Relaxed structures: I4/mcm W5Si3(110) on I4/mcm Mo5Si3(110)

1 cell of W5Si3(110) on 1 of Mo5Si3(110), with [001] along [001]; the film is strained by +0.4% and −0.7% in the plane and +0.2% along its normal. The learned potential PET-MAD placed the film on the substrate, for up to three pairs of terminations. DFT then relaxed up to 6 Å on each side of the interface, with the rest of the substrate held and the rest of the film rigid, and the same atoms of each slab alone.

The interface (20 Mo, 24 Si and 20 W atoms), relaxed in r2SCAN+rVV10:
64
Lattice="4.892 0 0 2.446 6.8119 0 0 0 40.32" pbc="T T F"
Si 4.895 3.407 7.06
Mo 2.447 2.183 7.265
Mo 2.45 4.646 7.266
Mo 4.895 1.058 8.124
Mo 4.895 5.76 8.124
Si 2.443 1.102 9.476
Mo 3.682 3.406 9.472
Mo 6.102 3.409 9.471
Si 2.446 5.714 9.477
Mo 4.893 1.009 10.81
Mo 4.894 5.806 10.809
Si 4.891 3.407 11.762
Mo 2.447 2.051 11.852
Mo 2.448 4.763 11.853
Si 1.223 0 12.859
Si 3.669 0 12.859
Mo 4.892 2.048 13.861
Mo 4.892 4.764 13.861
Si 2.446 3.406 13.986
Mo 2.448 1.004 14.9
Mo 2.444 5.808 14.9
Si 4.892 1.128 16.253
Mo 1.222 3.403 16.259
Mo 3.67 3.409 16.259
Si 4.892 5.683 16.253
Mo 2.449 1.011 17.608
Mo 2.443 5.799 17.609
Si 2.446 3.405 18.526
Mo 4.893 2.044 18.657
Mo 4.89 4.765 18.657
Si 3.669 6.811 19.627
Si 6.115 6.811 19.629
W 2.445 2.041 20.662
W 2.446 4.768 20.662
Si 4.891 3.405 20.765
W 4.893 1.007 21.685
W 4.891 5.802 21.685
Si 2.446 1.114 23.045
W 1.222 3.403 23.048
W 3.669 3.405 23.048
Si 2.445 5.694 23.045
W 4.89 1.009 24.412
W 4.893 5.799 24.412
Si 4.892 3.404 25.329
W 2.449 2.031 25.43
W 2.442 4.776 25.43
Si 3.669 6.81 26.449
Si 6.115 6.81 26.45
W 4.892 2.036 27.456
W 4.892 4.771 27.456
Si 2.446 3.404 27.565
W 2.446 1.002 28.486
W 2.448 5.803 28.486
W 1.222 3.404 29.809
W 3.669 3.405 29.81
Si 4.891 1.095 29.853
Si 4.894 5.711 29.853
W 2.445 1.054 31.239
W 2.446 5.753 31.239
W 4.893 2.038 32.186
Si 2.444 3.405 32.198
W 4.888 4.775 32.184
Si 1.218 0.003 33.3
Si 3.662 0 33.294

The slab of I4/mcm Mo5Si3(110) alone (20 Mo and 12 Si atoms), relaxed in r2SCAN+rVV10:
32
Lattice="4.892 0 0 2.446 6.8119 0 0 0 25.6" pbc="T T F"
Si 4.895 3.407 6.503
Mo 2.447 2.183 6.709
Mo 2.45 4.646 6.71
Mo 4.895 1.058 7.567
Mo 4.895 5.76 7.568
Si 2.443 1.102 8.919
Mo 3.682 3.406 8.915
Mo 6.102 3.409 8.915
Si 2.446 5.714 8.921
Mo 4.893 1.009 10.254
Mo 4.894 5.806 10.253
Si 4.891 3.407 11.206
Mo 2.447 2.051 11.296
Mo 2.448 4.763 11.297
Si 1.223 0 12.302
Si 3.669 0 12.302
Mo 4.892 2.048 13.305
Mo 4.892 4.764 13.305
Si 2.446 3.406 13.43
Mo 2.446 0.992 14.351
Mo 2.446 5.82 14.351
Si 4.891 1.129 15.695
Mo 1.238 3.407 15.71
Mo 3.654 3.405 15.71
Si 4.893 5.683 15.696
Mo 2.441 1.044 17.033
Mo 2.451 5.768 17.033
Mo 4.9 2.061 18.028
Mo 4.884 4.751 18.028
Si 2.446 3.406 18.115
Si 1.223 0 19.046
Si 3.669 0 19.038

The strained slab of I4/mcm W5Si3(110) alone (12 Si and 20 W atoms), relaxed in r2SCAN+rVV10:
32
Lattice="4.892 0 0 2.446 6.8119 0 0 0 25.92" pbc="T T F"
Si 4.891 3.402 6.583
W 2.444 2.117 6.851
W 2.446 4.686 6.852
W 4.889 0.959 7.656
W 4.892 5.845 7.656
Si 2.441 1.097 9.077
W 3.676 3.4 9.055
W 6.105 3.403 9.057
Si 2.448 5.706 9.077
W 4.888 1.014 10.391
W 4.893 5.79 10.391
Si 4.89 3.402 11.344
W 2.443 2.027 11.429
W 2.447 4.776 11.429
Si 3.668 6.807 12.448
Si 6.114 6.807 12.449
W 4.891 2.034 13.455
W 4.891 4.769 13.455
Si 2.445 3.401 13.565
W 2.445 1 14.485
W 2.447 5.801 14.485
W 1.221 3.402 15.808
W 3.668 3.402 15.809
Si 4.89 1.093 15.852
Si 4.893 5.709 15.852
W 2.444 1.052 17.238
W 2.445 5.751 17.238
W 4.891 2.035 18.185
Si 2.443 3.402 18.197
W 4.887 4.772 18.183
Si 1.217 0.001 19.299
Si 6.107 6.809 19.294

The interface (20 Mo, 24 Si and 20 W atoms), relaxed in r2SCAN+rVV10:
64
Lattice="4.892 0 0 2.446 6.8119 0 0 0 40.32" pbc="T T F"
Si 3.665 0 6.692
Mo 2.473 2.051 7.641
Si 4.901 3.402 7.578
Mo 2.422 4.764 7.644
Mo 4.992 1.019 8.555
Mo 4.795 5.789 8.56
Mo 3.679 3.398 9.943
Mo 6.105 3.414 9.947
Si 2.474 1.111 9.952
Si 2.417 5.704 9.953
Mo 4.891 1.002 11.293
Mo 4.893 5.812 11.294
Si 4.892 3.406 12.21
Mo 2.446 2.048 12.335
Mo 2.446 4.764 12.335
Si 1.223 0 13.337
Si 3.669 0 13.337
Mo 4.892 2.048 14.339
Mo 4.892 4.764 14.339
Si 2.446 3.406 14.464
Mo 2.443 1.004 15.381
Mo 2.448 5.808 15.381
Si 4.891 1.129 16.733
Mo 1.223 3.403 16.736
Mo 3.669 3.407 16.736
Si 4.892 5.681 16.733
Mo 2.448 1.007 18.085
Mo 2.444 5.802 18.085
Si 2.445 3.404 19.005
Mo 4.893 2.045 19.135
Mo 4.89 4.763 19.135
Si 3.668 6.81 20.104
Si 6.114 6.81 20.106
W 2.445 2.038 21.141
W 2.446 4.769 21.141
Si 4.891 3.404 21.245
W 4.892 1.006 22.162
W 4.891 5.801 22.162
Si 2.445 1.116 23.523
W 1.223 3.404 23.527
W 3.668 3.402 23.527
Si 2.446 5.689 23.523
W 4.887 1.007 24.881
W 4.895 5.798 24.881
Si 4.891 3.402 25.805
W 2.445 2.035 25.917
W 2.445 4.771 25.917
Si 3.668 6.809 26.923
Si 6.114 6.809 26.923
W 4.891 2.035 27.93
W 4.891 4.771 27.93
Si 2.445 3.403 28.039
W 2.446 1.004 28.963
W 2.448 5.802 28.962
Si 4.911 1.095 30.307
W 1.229 3.394 30.294
W 3.665 3.413 30.29
Si 4.875 5.712 30.308
W 2.535 1.027 31.714
W 2.359 5.778 31.713
W 4.924 2.02 32.604
W 4.854 4.784 32.603
Si 2.45 3.402 32.712
Si 3.669 6.81 33.662

The slab of I4/mcm Mo5Si3(110) alone (20 Mo and 12 Si atoms), relaxed in r2SCAN+rVV10:
32
Lattice="4.892 0 0 2.446 6.8119 0 0 0 26.88" pbc="T T F"
Si 3.665 0 6.797
Mo 2.473 2.051 7.746
Si 4.901 3.402 7.684
Mo 2.422 4.764 7.749
Mo 4.992 1.019 8.661
Mo 4.795 5.789 8.666
Mo 3.679 3.398 10.049
Si 2.474 1.111 10.058
Mo 6.105 3.414 10.053
Si 2.417 5.704 10.059
Mo 4.891 1.002 11.399
Mo 4.893 5.812 11.399
Si 4.892 3.406 12.315
Mo 2.446 2.048 12.44
Mo 2.446 4.764 12.44
Si 1.223 0 13.442
Si 3.669 0 13.442
Mo 4.892 2.048 14.445
Mo 4.892 4.764 14.445
Si 2.446 3.406 14.565
Mo 2.452 1.007 15.507
Mo 2.44 5.805 15.507
Si 4.918 1.126 16.814
Mo 1.241 3.392 16.849
Mo 3.651 3.419 16.849
Si 4.866 5.685 16.813
Mo 2.561 0.992 18.211
Mo 2.332 5.82 18.211
Mo 4.924 2.031 19.098
Mo 4.861 4.781 19.098
Si 2.447 3.406 19.25
Si 1.223 0 20.088

The strained slab of I4/mcm W5Si3(110) alone (12 Si and 20 W atoms), relaxed in r2SCAN+rVV10:
32
Lattice="4.892 0 0 2.446 6.8119 0 0 0 26.88" pbc="T T F"
Si 6.113 6.806 6.732
Si 4.89 3.4 7.601
W 2.478 2.012 7.794
W 2.41 4.789 7.794
W 4.999 0.989 8.648
W 4.781 5.812 8.648
W 3.677 3.389 10.037
W 6.101 3.412 10.037
Si 2.462 1.101 10.07
Si 2.426 5.7 10.07
W 4.893 1.016 11.387
W 4.886 5.785 11.387
Si 4.889 3.401 12.327
W 2.444 2.033 12.431
W 2.444 4.768 12.431
Si 3.667 6.806 13.438
Si 6.113 6.806 13.438
W 4.89 2.033 14.445
W 4.89 4.768 14.445
Si 2.444 3.401 14.554
W 2.444 1.001 15.477
W 2.446 5.799 15.477
Si 4.91 1.093 16.821
W 1.228 3.392 16.809
W 3.664 3.41 16.805
Si 4.873 5.71 16.822
W 2.534 1.025 18.228
W 2.358 5.776 18.228
W 4.923 2.018 19.119
W 4.852 4.782 19.118
Si 2.448 3.4 19.227
Si 3.668 6.807 20.176

The interface (20 Mo, 24 Si and 20 W atoms), relaxed in r2SCAN+rVV10:
64
Lattice="4.892 0 0 2.446 6.8119 0 0 0 40.32" pbc="T T F"
Si 1.218 0.002 7.079
Si 3.665 0.004 7.071
Mo 2.448 2.065 8.107
Si 4.893 3.407 8.093
Mo 2.444 4.755 8.106
Mo 4.889 1.036 9.083
Mo 4.893 5.777 9.085
Si 2.442 1.108 10.466
Mo 3.669 3.405 10.48
Mo 6.11 3.407 10.48
Si 2.448 5.706 10.466
Mo 4.892 1.003 11.831
Mo 4.893 5.81 11.831
Si 4.892 3.406 12.739
Mo 2.446 2.048 12.864
Mo 2.446 4.764 12.864
Si 1.223 0 13.866
Si 3.669 0 13.866
Mo 4.896 2.039 14.875
Mo 4.888 4.772 14.875
Si 2.446 3.405 14.992
Mo 2.448 1.003 15.904
Mo 2.444 5.807 15.903
Si 4.894 1.125 17.264
Mo 1.223 3.404 17.264
Mo 3.668 3.404 17.264
Si 4.89 5.684 17.264
Mo 2.446 1.009 18.614
Mo 2.445 5.799 18.614
Si 2.446 3.403 19.535
Mo 4.893 2.047 19.665
Mo 4.889 4.76 19.665
Si 3.668 6.809 20.632
Si 6.114 6.809 20.634
W 2.445 2.036 21.669
W 2.445 4.77 21.669
Si 4.891 3.403 21.774
W 4.894 1.009 22.692
W 4.888 5.797 22.692
Si 2.446 1.115 24.055
W 1.223 3.404 24.053
W 3.667 3.4 24.053
Si 2.445 5.69 24.055
W 4.892 1.008 25.414
W 4.891 5.796 25.414
Si 4.891 3.402 26.333
W 2.445 2.034 26.443
W 2.445 4.77 26.442
Si 3.668 6.808 27.449
Si 6.114 6.808 27.449
W 4.892 2.037 28.453
Si 2.445 3.401 28.544
W 4.892 4.769 28.454
W 2.447 1.015 29.495
W 2.448 5.788 29.495
Si 4.891 1.069 30.816
W 1.234 3.401 30.825
W 3.661 3.404 30.827
Si 4.895 5.737 30.819
W 2.448 1.091 32.194
W 2.449 5.718 32.197
W 4.894 2.136 33.033
W 4.892 4.67 33.034
Si 2.444 3.403 33.277

The slab of I4/mcm Mo5Si3(110) alone (20 Mo and 12 Si atoms), relaxed in r2SCAN+rVV10:
32
Lattice="4.892 0 0 2.446 6.8119 0 0 0 25.6" pbc="T T F"
Si 1.218 0.002 6.509
Si 3.665 0.004 6.501
Mo 2.448 2.065 7.537
Si 4.893 3.407 7.523
Mo 2.444 4.755 7.536
Mo 4.889 1.036 8.513
Mo 4.893 5.777 8.515
Si 2.442 1.108 9.896
Mo 3.669 3.405 9.91
Mo 6.11 3.407 9.91
Si 2.448 5.706 9.896
Mo 4.892 1.003 11.261
Mo 4.893 5.81 11.261
Si 4.892 3.406 12.169
Mo 2.446 2.048 12.294
Mo 2.446 4.764 12.294
Si 1.223 0 13.297
Si 3.669 0 13.297
Mo 4.893 2.036 14.315
Mo 4.892 4.776 14.315
Si 2.446 3.406 14.41
Mo 2.443 0.999 15.369
Mo 2.449 5.813 15.369
Si 4.892 1.118 16.692
Mo 1.237 3.404 16.69
Mo 3.655 3.407 16.689
Si 4.892 5.692 16.692
Mo 2.449 1.012 18.016
Mo 2.443 5.799 18.016
Mo 4.891 2.183 18.916
Mo 4.893 4.629 18.916
Si 2.446 3.405 19.143

The strained slab of I4/mcm W5Si3(110) alone (12 Si and 20 W atoms), relaxed in r2SCAN+rVV10:
32
Lattice="4.892 0 0 2.446 6.8119 0 0 0 25.92" pbc="T T F"
Si 3.666 6.804 6.688
Si 6.112 6.804 6.682
Si 4.89 3.398 7.647
W 2.45 2.038 7.764
W 2.437 4.758 7.765
W 4.886 1.044 8.725
W 4.892 5.752 8.725
Si 2.445 1.103 10.083
W 3.674 3.401 10.077
W 6.104 3.395 10.077
Si 2.441 5.694 10.083
W 4.891 0.996 11.432
W 4.887 5.8 11.432
Si 4.889 3.398 12.355
W 2.443 2.03 12.464
W 2.443 4.766 12.464
Si 3.666 6.804 13.471
Si 6.112 6.804 13.471
W 4.89 2.033 14.475
W 4.89 4.764 14.476
Si 2.443 3.397 14.566
W 2.445 1.011 15.517
W 2.446 5.784 15.517
Si 4.889 1.064 16.838
W 1.232 3.397 16.847
W 3.659 3.399 16.849
Si 4.893 5.732 16.841
W 2.446 1.087 18.215
W 2.447 5.714 18.219
W 4.891 2.132 19.055
W 4.89 4.666 19.056
Si 2.442 3.399 19.299
